Relaxed structures from a DFT study of Sb on N's site in free-standing monolayer h-BN

They can include metastable forms and reference structures, such as a clean host or a free molecule. Learned potentials proposed many of the starting structures, and made any amorphous part.

A slab (B81N80Sb, charge +2, net moment 2 μB), relaxed in r2SCAN+rVV10:
162
Lattice="22.4948 0 0 -11.2474 19.4811 0 0 0 16" pbc="T T F"
Sb -0.017 1.447 6.683
B 11.281 19.253 8.192
B 21.096 2.314 8.282
B 1.384 2.264 8.421
N 10.001 18.717 8.547
N 2.503 1.432 8.641
N 19.985 1.458 8.563
N -9.977 18.698 8.614
B 8.751 19.47 8.613
N 1.245 3.633 8.704
N -1.276 3.658 8.696
B -8.738 19.443 8.695
B 3.77 2.168 8.838
B 18.728 2.178 8.827
B -0.017 4.369 8.779
B 9.998 17.285 8.846
N 7.517 18.767 8.828
B 17.503 0.003 8.92
N 4.996 1.44 8.943
N 17.499 1.447 8.933
N 3.745 3.607 8.909
N 18.739 3.615 8.942
B 2.515 4.354 8.89
B 19.967 4.364 8.935
N 11.25 16.577 8.947
B 7.505 17.316 8.946
B 12.508 17.271 8.898
N -7.503 18.754 8.903
B 6.252 2.164 9.034
B 16.244 2.167 9.042
B 5.003 4.332 9.035
N -0.004 5.779 8.989
N 2.498 5.777 9.025
N 6.258 16.6 9.041
N 8.751 16.589 8.979
B -7.496 17.304 9.026
N 5.01 18.764 9.011
B -6.247 19.475 8.967
B 7.498 0 9.088
B 10 -0.001 9.13
B 12.499 0 9.123
B 15.003 0.003 9.063
N 7.495 1.442 9.082
N 9.997 1.443 9.134
N 12.499 1.443 9.133
N 15.001 1.444 9.079
B 8.747 2.164 9.122
B 11.248 2.165 9.149
B 13.748 2.164 9.128
N 6.245 3.606 9.066
N 8.746 3.606 9.147
N 16.245 3.609 9.099
B 7.498 4.33 9.133
B 17.487 4.335 9.081
N -2.507 5.785 9.096
N 4.996 5.77 9.108
B -1.257 6.506 9.094
B 1.249 6.504 9.06
B 3.753 6.5 9.11
B 8.749 15.145 9.103
B 11.248 15.137 9.108
B 6.254 15.154 9.121
N -8.743 16.58 9.057
N -6.25 16.593 9.118
N 3.757 16.599 9.108
B -4.998 17.314 9.111
B -2.5 17.317 9.15
B 2.505 17.318 9.119
B 5.004 17.318 9.05
N -5.003 18.759 9.058
N -2.501 18.76 9.123
N 0.002 18.761 9.134
N 2.506 18.762 9.102
N 11.246 3.606 9.177
N 13.746 3.607 9.166
B 9.997 4.327 9.183
B 12.495 4.327 9.195
B 14.993 4.331 9.167
N 7.495 5.77 9.176
N 9.996 5.77 9.219
N 12.496 5.77 9.236
N 14.995 5.771 9.223
N 17.493 5.773 9.177
B 6.25 6.493 9.171
B 8.746 6.491 9.219
B 11.246 6.493 9.248
B 16.241 6.494 9.234
B 18.736 6.505 9.184
N -1.251 7.939 9.189
N 1.249 7.937 9.158
N 3.748 7.936 9.179
N 6.247 7.935 9.215
B -2.503 8.662 9.243
B -0.001 8.664 9.197
B 2.501 8.661 9.191
B 4.999 8.659 9.214
B 7.497 8.658 9.246
N 0.001 10.102 9.237
N 2.5 10.102 9.225
N 4.999 10.101 9.236
B 1.25 10.825 9.233
B 3.75 10.826 9.231
B 6.25 10.822 9.245
N 1.252 12.268 9.231
N 3.751 12.268 9.223
N 6.25 12.267 9.228
N 8.747 12.264 9.245
B 0.002 12.991 9.232
B 2.503 12.99 9.214
B 5 12.99 9.207
B 7.499 12.988 9.213
B 9.998 12.982 9.229
N -7.497 14.426 9.227
N -4.998 14.431 9.234
N -2.498 14.432 9.225
N 0.003 14.433 9.207
N 2.503 14.434 9.185
N 5.004 14.434 9.164
N 7.501 14.431 9.154
N 9.998 14.425 9.155
N 12.498 14.424 9.191
B -6.249 15.148 9.197
B 13.751 15.138 9.167
B -3.749 15.153 9.207
B -1.247 15.153 9.2
B 1.252 15.154 9.18
B 3.754 15.156 9.152
N -3.75 16.596 9.159
N -1.248 16.597 9.168
N 1.254 16.597 9.15
B 0.003 17.319 9.15
B 13.745 6.492 9.254
N -3.752 7.94 9.25
N 8.746 7.934 9.251
N 11.246 7.934 9.278
N 13.745 7.935 9.291
N 16.245 7.936 9.283
B -5.002 8.661 9.285
B 9.997 8.655 9.276
B 12.494 8.655 9.296
B 14.995 8.659 9.302
N -4.999 10.102 9.305
N -2.499 10.103 9.273
N 7.497 10.1 9.259
N 9.996 10.099 9.285
N 12.496 10.099 9.308
N 14.996 10.1 9.317
B -3.75 10.826 9.291
B -1.249 10.825 9.258
B 8.746 10.82 9.268
B 11.246 10.821 9.292
B 13.747 10.819 9.311
B 16.244 10.822 9.311
N -6.248 12.265 9.297
N -3.748 12.267 9.281
N -1.248 12.268 9.254
N 11.247 12.263 9.269
N 13.747 12.263 9.293
B -7.497 12.984 9.278
B -4.997 12.987 9.274
B -2.5 12.989 9.256
B 12.496 12.981 9.258

A slab (B81N80Sb, charge +2), relaxed in r2SCAN+rVV10:
162
Lattice="22.4948 0 0 -11.2474 19.4811 0 0 0 16" pbc="T T F"
Sb -0.013 1.434 6.689
B 1.458 2.289 8.153
B 21.073 2.206 8.368
B 11.194 19.308 8.357
B 2.526 0.021 8.621
N 2.556 1.47 8.562
N -1.243 3.604 8.567
N 1.302 3.646 8.57
B 0.033 4.344 8.632
N -9.999 18.765 8.56
N 19.961 1.429 8.736
N 9.968 18.733 8.735
B 19.981 4.34 8.762
N -2.496 5.768 8.843
N 0.009 5.761 8.841
N -8.75 16.599 8.836
B 12.499 17.297 8.757
N -7.505 18.773 8.825
B 8.712 19.458 8.822
B 3.786 2.182 8.889
B 18.709 2.166 8.907
N 18.745 3.605 8.87
B 2.534 4.354 8.897
B -3.751 6.495 8.93
B -1.244 6.492 8.884
B -8.748 15.149 8.926
N 11.245 16.594 8.871
B -7.497 17.321 8.871
B 9.98 17.281 8.911
B 5.005 0.007 8.974
N 5.008 1.447 9.038
N 3.767 3.618 8.984
B 17.487 4.332 8.983
N 17.497 5.77 8.973
B 1.259 6.496 8.993
B 16.243 6.495 9.025
N -3.747 7.933 8.967
N -1.245 7.928 8.98
N 16.247 7.936 9.013
B -4.998 8.657 8.994
B -2.498 8.655 8.991
B 14.997 8.659 9.044
N -4.998 10.1 9.003
N -2.498 10.097 9.036
N 14.997 10.101 9.025
B -6.249 10.822 9.007
B -3.748 10.822 9.027
B 13.748 10.822 9.046
N -6.249 12.267 9.001
N -3.75 12.265 9.048
N 13.747 12.266 9.016
B -7.499 12.987 8.992
B -4.999 12.988 9.023
B 12.497 12.983 9.031
N -7.5 14.434 8.96
N -5.002 14.433 9.025
N 12.497 14.431 8.975
B 11.246 15.142 8.988
B -6.25 15.154 8.979
N -6.255 16.603 8.963
B -4.999 17.32 9.042
N 7.492 18.755 9.033
N 17.488 1.442 9.065
B 16.235 2.167 9.127
N 16.248 3.608 9.084
B 14.995 4.331 9.128
N 2.508 5.778 9.054
N 14.998 5.772 9.089
B 13.747 6.494 9.126
N 1.251 7.931 9.09
N 13.748 7.937 9.094
B 0.003 8.656 9.063
B 12.497 8.658 9.129
N 0 10.096 9.125
N 12.498 10.102 9.099
B -1.249 10.82 9.099
B 11.248 10.822 9.137
N -1.251 12.263 9.137
N 11.249 12.266 9.102
B -2.501 12.986 9.103
B 9.999 12.984 9.144
N -2.502 14.43 9.129
N 9.999 14.43 9.097
B 8.745 15.14 9.141
B -3.751 15.154 9.085
N -3.754 16.598 9.104
N 8.743 16.587 9.076
B 7.49 17.306 9.117
N -5.003 18.763 9.066
B 6.236 19.478 9.111
B 7.497 0.002 9.168
B 14.993 0.001 9.246
N 7.5 1.443 9.212
N 14.995 1.444 9.213
B 6.259 2.168 9.164
B 13.744 2.166 9.234
N 6.254 3.609 9.213
N 13.749 3.609 9.199
B 5.013 4.337 9.152
B 12.498 4.33 9.222
N 5.003 5.775 9.223
N 12.499 5.773 9.19
B 3.758 6.5 9.182
B 11.25 6.495 9.22
N 3.751 7.937 9.238
N 11.25 7.938 9.192
B 2.501 8.656 9.194
B 10.001 8.659 9.228
N 2.498 10.097 9.239
N 10 10.102 9.205
B 1.249 10.82 9.203
B 8.75 10.822 9.243
N 1.248 12.263 9.238
N 8.751 12.266 9.222
B -0.001 12.986 9.204
N -0.003 14.429 9.232
N 7.499 14.428 9.232
B -1.251 15.151 9.195
N -1.253 16.594 9.22
N 6.249 16.594 9.225
B -2.502 17.317 9.18
N -2.503 18.76 9.212
N 4.998 18.76 9.218
B 9.997 0 9.262
B 12.495 0 9.288
N 9.998 1.443 9.28
N 12.497 1.444 9.276
B 8.751 2.165 9.265
B 11.248 2.166 9.28
N 8.751 3.608 9.285
N 11.25 3.608 9.268
B 7.504 4.332 9.272
B 10.002 4.33 9.278
N 7.502 5.773 9.293
N 10.001 5.773 9.268
B 6.255 6.496 9.282
B 8.752 6.495 9.285
N 6.251 7.938 9.304
N 8.751 7.938 9.277
B 5.001 8.66 9.29
B 7.502 8.66 9.296
N 4.999 10.101 9.308
N 7.501 10.102 9.292
B 3.749 10.821 9.29
B 6.25 10.822 9.307
N 3.748 12.264 9.307
N 6.25 12.265 9.304
B 2.498 12.985 9.287
B 4.998 12.985 9.311
B 7.499 12.983 9.258
N 2.498 14.429 9.301
N 4.999 14.429 9.306
B 6.248 15.147 9.261
B 1.247 15.15 9.278
B 3.748 15.15 9.308
N 1.248 16.594 9.291
N 3.749 16.595 9.299
B -0.002 17.316 9.269
B 2.498 17.316 9.298
B 4.996 17.314 9.252
N -0.002 18.759 9.282
N 2.499 18.76 9.289

A slab (B81N80Sb, charge +1, net moment 1 μB), relaxed in r2SCAN+rVV10:
162
Lattice="22.4948 0 0 -11.2474 19.4811 0 0 0 16" pbc="T T F"
Sb 0 1.426 6.71
B 1.451 2.295 8.185
B 21.078 2.22 8.412
B 11.197 19.291 8.359
N 2.548 1.467 8.577
N -1.243 3.608 8.622
N 1.298 3.649 8.598
N -10.001 18.755 8.603
B 2.519 0.014 8.652
N 19.965 1.427 8.735
B 0.03 4.349 8.674
N 9.967 18.723 8.739
B 19.981 4.342 8.832
B 12.498 17.296 8.846
B 8.714 19.452 8.81
B 3.786 2.182 8.88
B 18.709 2.166 8.914
N 18.746 3.605 8.918
B 2.536 4.359 8.894
N -2.495 5.768 8.935
N 0.008 5.764 8.882
N 11.245 16.591 8.949
B 9.981 17.277 8.944
N -7.509 18.773 8.87
B 5.003 0.007 8.993
N 5.007 1.449 9.025
N 17.488 1.44 9.047
N 3.768 3.619 8.963
B 17.489 4.333 9.045
N 2.511 5.782 9.043
B -3.751 6.496 9.039
B -1.245 6.495 8.955
B 1.261 6.499 9.007
N -8.752 16.599 8.953
B -7.5 17.321 8.957
N 7.49 18.753 9.003
B 6.26 2.171 9.137
B 16.234 2.166 9.124
N 16.249 3.607 9.121
B 5.016 4.339 9.117
N 17.499 5.77 9.075
B 16.245 6.495 9.146
N -3.746 7.932 9.095
N -1.246 7.928 9.053
N 1.252 7.933 9.1
B -4.999 8.658 9.146
B -2.498 8.657 9.098
B 0.003 8.658 9.103
N -2.499 10.096 9.145
N -7.502 14.435 9.113
N 12.497 14.432 9.107
B 11.247 15.141 9.081
B 13.746 15.149 9.063
B -6.251 15.155 9.107
N -6.257 16.604 9.056
N 8.74 16.584 9.086
B -5.001 17.32 9.099
B 7.487 17.302 9.091
N -5.006 18.765 9.089
B 6.234 19.476 9.072
B 7.497 0.003 9.163
B 9.995 0.001 9.236
B 12.493 0 9.244
B 14.99 -0.001 9.197
N 7.5 1.446 9.188
N 9.998 1.444 9.25
N 12.497 1.443 9.248
N 14.995 1.443 9.189
B 8.752 2.167 9.236
B 13.743 2.166 9.223
N 6.255 3.611 9.175
N 13.749 3.608 9.224
B 7.507 4.334 9.238
B 14.994 4.331 9.181
N 5.006 5.777 9.183
N 15 5.772 9.187
B 3.762 6.503 9.152
B 6.257 6.499 9.244
B 13.748 6.495 9.228
N 3.753 7.939 9.203
N 13.75 7.937 9.231
N 16.249 7.935 9.167
B 2.503 8.659 9.175
B 5.004 8.661 9.25
B 14.998 8.659 9.204
N -4.998 10.099 9.167
N 0 10.097 9.16
N 2.499 10.099 9.214
N 12.5 10.102 9.242
N 14.998 10.101 9.204
B -6.248 10.823 9.184
B -3.749 10.822 9.165
B -1.25 10.822 9.166
B 1.25 10.822 9.2
B 3.75 10.822 9.248
B 11.25 10.821 9.248
B 13.748 10.822 9.214
N -6.25 12.267 9.175
N -3.751 12.265 9.178
N -1.252 12.264 9.194
N 1.248 12.263 9.225
N 11.249 12.267 9.217
N 13.747 12.267 9.186
B -7.499 12.987 9.161
B -5.001 12.989 9.169
B -2.502 12.987 9.19
B -0.002 12.986 9.217
B 2.497 12.985 9.246
B 9.999 12.982 9.216
B 12.498 12.984 9.175
N -5.004 14.434 9.151
N -2.504 14.431 9.195
N -0.003 14.43 9.229
N 2.497 14.429 9.249
N 4.997 14.429 9.25
N 7.496 14.426 9.223
N 9.998 14.43 9.162
B 3.745 15.149 9.245
B 6.244 15.145 9.22
B 8.743 15.137 9.164
B -3.752 15.154 9.168
B -1.253 15.152 9.215
B 1.246 15.151 9.242
N -3.756 16.599 9.158
N -1.254 16.596 9.221
N 1.247 16.595 9.244
N 3.747 16.594 9.231
N 6.246 16.592 9.177
B -2.503 17.318 9.195
B -0.004 17.317 9.238
B 2.495 17.315 9.237
B 4.992 17.312 9.191
N -2.504 18.762 9.204
N -0.003 18.76 9.245
N 2.498 18.759 9.233
N 4.996 18.758 9.162
B 11.247 2.166 9.258
N 8.752 3.609 9.257
N 11.25 3.609 9.267
B 10.002 4.332 9.273
B 12.498 4.331 9.252
N 7.503 5.775 9.263
N 10.002 5.774 9.283
N 12.501 5.773 9.256
B 8.754 6.496 9.282
B 11.251 6.495 9.274
N 6.252 7.939 9.269
N 8.752 7.938 9.29
N 11.251 7.938 9.274
B 7.503 8.66 9.285
B 10.002 8.659 9.283
B 12.5 8.658 9.252
N 5 10.102 9.265
N 7.501 10.102 9.286
N 10.001 10.102 9.274
B 6.251 10.822 9.277
B 8.751 10.821 9.276
N 3.748 12.264 9.258
N 6.249 12.264 9.271
N 8.75 12.266 9.256
B 4.997 12.984 9.262
B 7.497 12.981 9.254

A slab (B81N80Sb), relaxed in r2SCAN+rVV10:
162
Lattice="22.4948 0 0 -11.2474 19.4811 0 0 0 16" pbc="T T F"
Sb 0.003 1.441 6.656
B 1.431 2.268 8.14
B 21.066 2.269 8.136
B 11.249 19.272 8.141
N 2.542 1.453 8.571
N 19.954 1.453 8.564
N -1.279 3.639 8.566
N 1.28 3.638 8.568
B 0 4.338 8.643
N -9.985 18.717 8.574
N 9.987 18.717 8.57
B -8.74 19.476 8.649
B 8.741 19.476 8.64
B 3.767 2.167 8.868
B 18.729 2.167 8.86
N 3.757 3.612 8.938
N 18.738 3.612 8.934
B 2.511 4.343 8.867
B 19.985 4.343 8.866
N 0 5.763 8.903
B 9.992 17.3 8.872
B 12.504 17.3 8.879
N -7.506 18.764 8.909
N 7.506 18.764 8.895
B 4.995 0.001 9.022
B 17.5 0.001 9.006
N 5.003 1.444 9.03
N 17.492 1.444 9.017
N -2.502 5.774 9.033
N 2.502 5.775 9.028
B -1.248 6.489 9.024
B 1.249 6.489 9.02
N -8.747 16.592 9.046
N 8.747 16.592 9.032
N 11.248 16.587 8.951
B -7.501 17.32 9.032
B 7.501 17.32 9.014
B 6.249 2.165 9.137
B 16.246 2.165 9.126
B 5 4.33 9.096
B 17.495 4.33 9.094
B -3.749 6.493 9.147
B 3.75 6.494 9.138
N -1.248 7.93 9.141
N 1.248 7.93 9.134
B 8.748 15.152 9.145
B 11.248 15.152 9.114
N -6.253 16.6 9.147
N 6.253 16.599 9.122
B 5.002 17.318 9.144
N -5.005 18.761 9.134
N 5.005 18.761 9.114
B 7.494 0 9.19
B 9.996 0 9.249
B 12.499 0 9.243
B 15.001 0 9.174
N 7.497 1.443 9.199
N 14.998 1.443 9.186
B 8.747 2.164 9.245
B 13.748 2.164 9.236
N 6.248 3.608 9.164
N 16.247 3.607 9.158
B 7.497 4.329 9.237
B 14.998 4.328 9.234
N 4.999 5.772 9.165
N 17.497 5.771 9.171
B 6.248 6.493 9.238
B 16.248 6.492 9.246
N -3.748 7.935 9.219
N 3.749 7.935 9.202
B -2.497 8.654 9.209
B 0 8.654 9.166
B 2.498 8.654 9.193
B 4.998 8.657 9.249
N 0 10.097 9.227
N 2.499 10.098 9.237
B 1.249 10.82 9.242
N -7.499 14.432 9.229
N 5.001 14.433 9.228
N 7.499 14.432 9.204
N 9.998 14.432 9.18
N 12.497 14.432 9.189
B -8.748 15.152 9.162
B -6.251 15.156 9.215
B 3.751 15.153 9.227
B 6.251 15.156 9.187
N -3.752 16.597 9.226
N 1.251 16.596 9.247
N 3.752 16.597 9.202
B -5.002 17.318 9.167
B -2.501 17.317 9.238
B 2.501 17.317 9.222
N -2.502 18.76 9.232
N 2.503 18.76 9.218
N 9.997 1.443 9.26
N 12.498 1.443 9.254
B 11.248 2.164 9.271
N 8.747 3.607 9.266
N 11.248 3.607 9.293
N 13.748 3.607 9.261
B 9.997 4.328 9.297
B 12.498 4.328 9.294
N 7.497 5.771 9.267
N 9.997 5.772 9.321
N 12.498 5.772 9.32
N 14.998 5.771 9.268
B 8.747 6.493 9.307
B 11.248 6.493 9.333
B 13.748 6.493 9.309
N 6.248 7.936 9.27
N 8.747 7.937 9.322
N 11.248 7.937 9.344
N 13.748 7.936 9.326
N 16.248 7.936 9.285
B -4.997 8.657 9.27
B 7.498 8.658 9.3
B 9.998 8.659 9.334
B 12.498 8.659 9.337
B 14.998 8.658 9.314
N -4.998 10.1 9.296
N -2.498 10.098 9.257
N 4.998 10.101 9.268
N 7.498 10.102 9.301
N 9.998 10.102 9.325
N 12.497 10.102 9.331
N 14.997 10.102 9.321
B -6.248 10.823 9.309
B -3.748 10.821 9.284
B -1.249 10.82 9.253
B 3.748 10.822 9.257
B 6.248 10.823 9.281
B 8.748 10.824 9.304
B 11.248 10.824 9.317
B 13.747 10.824 9.319
N -6.249 12.267 9.299
N -3.749 12.265 9.291
N -1.25 12.264 9.273
N 1.25 12.264 9.261
N 3.749 12.266 9.261
N 6.249 12.267 9.268
N 8.748 12.268 9.277
N 11.248 12.268 9.283
N 13.747 12.268 9.295
B -7.498 12.989 9.278
B -4.999 12.989 9.286
B -2.499 12.987 9.28
B 0 12.986 9.267
B 2.5 12.987 9.258
B 5 12.989 9.254
B 7.499 12.989 9.253
B 9.998 12.99 9.252
B 12.497 12.99 9.261
N -5.001 14.433 9.26
N -2.5 14.431 9.272
N 0 14.43 9.267
N 2.501 14.431 9.251
B -3.751 15.153 9.254
B -1.25 15.152 9.266
B 1.25 15.152 9.255
N -1.251 16.596 9.257
B 0 17.317 9.252
N 0 18.76 9.252

A slab (B81N80Sb), relaxed in HSE06:
162
Lattice="22.4557 0 0 -11.2278 19.4472 0 0 0 16" pbc="T T F"
Sb -0.005 1.446 6.661
B 1.428 2.267 8.137
B 21.025 2.266 8.144
B 11.226 19.24 8.134
N 2.538 1.452 8.562
N 19.917 1.452 8.575
N -1.279 3.633 8.573
N 1.278 3.633 8.569
B 0 4.329 8.643
N -9.969 18.686 8.557
N 9.967 18.685 8.565
B -8.726 19.444 8.632
B 8.725 19.444 8.646
B 3.76 2.164 8.867
B 18.696 2.163 8.882
N 3.75 3.605 8.947
B 2.506 4.335 8.87
B 19.95 4.335 8.874
N 0 5.753 8.893
N 11.228 16.558 8.927
B 9.974 17.27 8.86
B 12.482 17.27 8.851
N -7.493 18.732 8.882
N 7.493 18.732 8.905
B 4.986 0.001 9.003
B 17.47 0.001 9.028
N 4.994 1.441 9.027
N 17.463 1.441 9.047
N 18.706 3.605 8.956
N -2.497 5.765 9.026
N 2.497 5.765 9.028
B -1.246 6.479 9.004
B 1.246 6.478 9.007
N -8.731 16.562 9.002
N 8.732 16.562 9.022
B -7.488 17.289 8.989
B 7.488 17.289 9.014
B 6.238 2.161 9.145
B 4.99 4.322 9.11
B 17.465 4.322 9.115
B -3.743 6.483 9.133
B 3.743 6.483 9.14
N -1.246 7.918 9.101
N 1.246 7.917 9.106
B 0 8.64 9.123
N 12.476 14.405 9.14
B -8.732 15.124 9.107
B -6.239 15.128 9.145
B 8.733 15.125 9.128
B 11.228 15.124 9.08
N -6.242 16.57 9.09
N 6.243 16.57 9.122
B -4.993 17.288 9.121
N -4.996 18.729 9.108
N 4.997 18.729 9.136
B 7.481 0 9.181
B 14.975 0 9.203
N 7.483 1.44 9.207
N 14.973 1.44 9.226
B 16.218 2.161 9.162
N 6.236 3.601 9.181
N 16.22 3.601 9.191
N 4.989 5.761 9.177
N 17.467 5.762 9.174
B 16.22 6.481 9.243
N -3.742 7.922 9.181
N 3.742 7.922 9.195
B -4.989 8.643 9.227
B -2.493 8.64 9.158
B 2.493 8.64 9.171
B 4.989 8.642 9.247
N -4.989 10.083 9.232
N -2.494 10.081 9.187
N 0 10.081 9.17
N 2.494 10.081 9.205
B -6.237 10.804 9.245
B -3.742 10.803 9.21
B -1.247 10.803 9.185
B 1.247 10.802 9.195
B 3.742 10.803 9.235
N -6.237 12.245 9.224
N -3.743 12.245 9.208
N -1.247 12.244 9.2
N 1.248 12.244 9.211
N 3.743 12.244 9.237
N 11.228 12.245 9.248
N 13.723 12.245 9.238
B -7.485 12.965 9.21
B -4.99 12.966 9.205
B -2.495 12.965 9.203
B 0 12.964 9.209
B 2.496 12.965 9.225
B 4.991 12.966 9.239
B 7.486 12.966 9.239
B 9.981 12.966 9.224
B 12.476 12.966 9.213
N -7.485 14.406 9.16
N -4.992 14.407 9.181
N -2.496 14.406 9.202
N 0 14.405 9.218
N 2.496 14.406 9.225
N 4.993 14.408 9.216
N 7.486 14.406 9.191
N 9.981 14.406 9.152
B -3.744 15.127 9.184
B -1.248 15.126 9.213
B 1.248 15.126 9.225
B 3.744 15.127 9.214
B 6.24 15.129 9.179
N -3.745 16.568 9.172
N -1.248 16.567 9.223
N 1.249 16.567 9.234
N 3.746 16.568 9.202
B -2.497 17.287 9.205
B 0 17.287 9.24
B 2.497 17.287 9.226
B 4.994 17.288 9.152
N -2.498 18.727 9.22
N 2.499 18.727 9.24
B 9.979 -0.001 9.258
B 12.477 0 9.267
N 9.979 1.44 9.285
N 12.477 1.44 9.292
B 8.731 2.16 9.265
B 11.228 2.16 9.305
B 13.725 2.16 9.277
N 8.731 3.6 9.292
N 11.228 3.6 9.327
N 13.725 3.6 9.299
B 7.483 4.32 9.258
B 9.979 4.32 9.322
B 12.476 4.32 9.324
B 14.973 4.321 9.263
N 7.484 5.761 9.285
N 9.98 5.761 9.335
N 12.476 5.761 9.334
N 14.972 5.761 9.281
B 6.236 6.481 9.251
B 8.732 6.481 9.319
B 11.228 6.482 9.339
B 13.724 6.482 9.314
N 6.236 7.922 9.276
N 8.732 7.922 9.324
N 11.228 7.923 9.336
N 13.724 7.923 9.313
N 16.219 7.922 9.259
B 7.484 8.643 9.303
B 9.98 8.643 9.327
B 12.476 8.643 9.32
B 14.972 8.643 9.285
N 4.989 10.083 9.258
N 7.485 10.084 9.297
N 9.98 10.084 9.31
N 12.476 10.084 9.3
N 14.971 10.084 9.274
B 6.237 10.804 9.274
B 8.733 10.805 9.292
B 11.228 10.805 9.289
B 13.723 10.805 9.274
N 6.238 12.245 9.257
N 8.733 12.246 9.26
N 0 18.727 9.261

A slab (B81N80Sb, charge -1, net moment 1 μB), relaxed in r2SCAN+rVV10:
162
Lattice="22.4948 0 0 -11.2474 19.4811 0 0 0 16" pbc="T T F"
Sb 0.001 1.446 6.669
B 1.328 2.211 8.325
B 21.167 2.211 8.324
B 11.248 19.391 8.322
N 2.515 1.442 8.73
N 19.98 1.442 8.729
N -1.256 3.623 8.732
N 1.256 3.623 8.732
N -9.988 18.747 8.727
N 9.989 18.747 8.727
B 2.498 0.001 8.803
B 19.997 0.001 8.802
B 0 4.328 8.808
B 3.738 2.156 8.953
B 18.757 2.156 8.952
N 3.749 3.607 8.999
N 18.747 3.607 8.999
B -2.486 4.324 8.957
B 2.487 4.324 8.957
N 0 5.773 9.024
N 11.248 16.596 8.994
B -9.996 17.331 8.95
B 9.996 17.331 8.95
N -7.498 18.759 9.015
N 7.499 18.76 9.013
B 4.991 -0.001 9.103
B 17.505 -0.001 9.1
N 4.996 1.441 9.098
N 17.499 1.441 9.096
B 4.987 4.322 9.126
B 17.509 4.322 9.128
N -2.496 5.771 9.107
N 2.496 5.771 9.106
B -1.244 6.487 9.116
B 1.245 6.487 9.116
B 11.248 15.166 9.121
N -8.747 16.599 9.097
N 8.748 16.599 9.096
B -7.501 17.324 9.104
B 7.502 17.324 9.101
B 7.493 -0.001 9.24
B 15.003 -0.001 9.235
N 7.495 1.442 9.235
N 15 1.442 9.233
B 6.238 2.161 9.175
B 16.257 2.161 9.174
N 6.245 3.606 9.184
N 16.251 3.605 9.186
B 7.491 4.325 9.24
B 15.005 4.325 9.243
N 4.995 5.77 9.189
N 17.5 5.77 9.194
B -3.74 6.486 9.189
B 3.741 6.486 9.186
B 6.241 6.489 9.245
N -1.248 7.935 9.22
N 1.248 7.935 9.219
B 0 8.654 9.247
B 9.998 12.996 9.239
B 12.497 12.996 9.239
N -7.499 14.434 9.241
N 7.499 14.434 9.238
N 9.998 14.435 9.182
N 12.497 14.435 9.182
B -8.75 15.163 9.176
B -6.251 15.158 9.247
B 6.251 15.158 9.241
B 8.75 15.163 9.175
N -6.249 16.597 9.203
N 6.249 16.597 9.197
B -5.002 17.318 9.226
B 5.003 17.318 9.218
N -5.001 18.759 9.2
N 5.001 18.759 9.195
B 9.996 -0.001 9.289
B 12.499 -0.001 9.287
N 9.997 1.442 9.289
N 12.499 1.442 9.288
B 8.743 2.162 9.266
B 11.248 2.163 9.292
B 13.752 2.162 9.265
N 8.746 3.606 9.27
N 11.248 3.606 9.295
N 13.75 3.606 9.271
B 9.995 4.327 9.288
B 12.5 4.327 9.289
N 7.496 5.77 9.259
N 9.997 5.771 9.294
N 12.498 5.771 9.296
N 15 5.77 9.265
B 8.744 6.491 9.285
B 11.248 6.492 9.299
B 13.751 6.491 9.289
B 16.254 6.489 9.252
N -3.746 7.934 9.255
N 3.747 7.934 9.252
N 6.246 7.935 9.279
N 8.747 7.936 9.296
N 11.248 7.937 9.302
N 13.748 7.936 9.301
N 16.249 7.935 9.287
B -4.994 8.655 9.287
B -2.495 8.653 9.263
B 2.496 8.653 9.261
B 4.994 8.655 9.282
B 7.495 8.657 9.294
B 9.997 8.659 9.299
B 12.499 8.659 9.302
B 15 8.657 9.3
N -4.997 10.1 9.311
N -2.498 10.1 9.307
N 0 10.101 9.301
N 2.499 10.1 9.305
N 4.998 10.1 9.307
N 7.498 10.102 9.302
N 9.998 10.103 9.295
N 12.498 10.103 9.296
N 14.998 10.102 9.307
B -6.247 10.824 9.309
B -3.747 10.821 9.317
B -1.249 10.821 9.315
B 1.249 10.82 9.313
B 3.748 10.821 9.313
B 6.247 10.824 9.305
B 8.747 10.826 9.292
B 11.248 10.827 9.284
B 13.748 10.826 9.294
N -6.248 12.267 9.304
N -3.749 12.266 9.326
N -1.249 12.266 9.331
N 1.25 12.266 9.327
N 3.749 12.266 9.319
N 6.249 12.267 9.3
N 8.748 12.269 9.273
N 11.248 12.269 9.256
N 13.747 12.269 9.274
B -7.499 12.993 9.274
B -4.999 12.989 9.309
B -2.499 12.987 9.327
B 0 12.987 9.327
B 2.5 12.987 9.318
B 4.999 12.989 9.302
B 7.499 12.993 9.272
N -4.999 14.432 9.293
N -2.499 14.43 9.32
N 0 14.43 9.319
N 2.5 14.43 9.305
N 4.999 14.432 9.283
B -3.75 15.153 9.297
B -1.25 15.152 9.314
B 1.25 15.152 9.306
B 3.751 15.153 9.284
N -3.749 16.595 9.277
N -1.25 16.595 9.302
N 1.25 16.595 9.295
N 3.749 16.595 9.265
B -2.501 17.317 9.286
B 0 17.316 9.298
B 2.502 17.317 9.278
N -2.5 18.759 9.278
N 0 18.759 9.296
N 2.501 18.759 9.273
